Relaxed crystal structures

RhAu7 (Fm-3m), relaxed in r2SCAN:
{"group": "Fm-3m", "cell": {"a": 8.167}, "sites": [["Rh", "4a", 0, 0, 0], ["Au", "4b", 0.5, 0.5, 0.5], ["Au", "24d", 0, 0.25, 0.25]]}

RhCu7 (Fm-3m), relaxed in r2SCAN:
{"group": "Fm-3m", "cell": {"a": 7.232}, "sites": [["Rh", "4a", 0, 0, 0], ["Cu", "4b", 0.5, 0.5, 0.5], ["Cu", "24d", 0, 0.25, 0.25]]}

IrAu7 (Fm-3m), relaxed in r2SCAN:
{"group": "Fm-3m", "cell": {"a": 8.17}, "sites": [["Ir", "4a", 0, 0, 0], ["Au", "4b", 0.5, 0.5, 0.5], ["Au", "24d", 0, 0.25, 0.25]]}

RhAg7 (Fm-3m), relaxed in r2SCAN:
{"group": "Fm-3m", "cell": {"a": 8.123}, "sites": [["Rh", "4a", 0, 0, 0], ["Ag", "4b", 0.5, 0.5, 0.5], ["Ag", "24d", 0, 0.25, 0.25]]}

Ag (Fm-3m), relaxed in r2SCAN:
{"group": "Fm-3m", "cell": {"a": 4.105}, "sites": [["Ag", "4a", 0, 0, 0]]}

IrAg7 (Fm-3m), relaxed in r2SCAN:
{"group": "Fm-3m", "cell": {"a": 8.121}, "sites": [["Ir", "4a", 0, 0, 0], ["Ag", "4b", 0.5, 0.5, 0.5], ["Ag", "24d", 0, 0.25, 0.25]]}

PtAg7 (Fm-3m), relaxed in revTPSS:
{"group": "Fm-3m", "cell": {"a": 8.052}, "sites": [["Pt", "4a", 0, 0, 0], ["Ag", "4b", 0.5, 0.5, 0.5], ["Ag", "24d", 0, 0.25, 0.25]]}
